Relaxed crystal structures

LiCa (Cmcm), relaxed in PBE:
{"group": "Cmcm", "cell": {"a": 4.016, "b": 12.547, "c": 5.079}, "sites": [["Ca", "4c", 0, 0.154, 0.25], ["Li", "4c", 0, 0.4317, 0.25]]}

NaBa (Cmcm), relaxed in PBE:
{"group": "Cmcm", "cell": {"a": 4.543, "b": 15.043, "c": 6.129}, "sites": [["Ba", "4c", 0, 0.1614, 0.25], ["Na", "4c", 0, 0.4321, 0.25]]}

KBa (Cmcm), relaxed in PBE:
{"group": "Cmcm", "cell": {"a": 4.466, "b": 17.826, "c": 6.947}, "sites": [["Ba", "4c", 0, 0.1896, 0.25], ["K", "4c", 0, 0.4364, 0.25]]}

LiBa (Cmcm), relaxed in PBE:
{"group": "Cmcm", "cell": {"a": 5.011, "b": 13.578, "c": 5.275}, "sites": [["Ba", "4c", 0, 0.1443, 0.25], ["Li", "4c", 0, 0.4384, 0.25]]}

NaSr (Cmcm), relaxed in PBE:
{"group": "Cmcm", "cell": {"a": 4.218, "b": 14.89, "c": 5.951}, "sites": [["Sr", "4c", 0, 0.17, 0.25], ["Na", "4c", 0, 0.4347, 0.25]]}
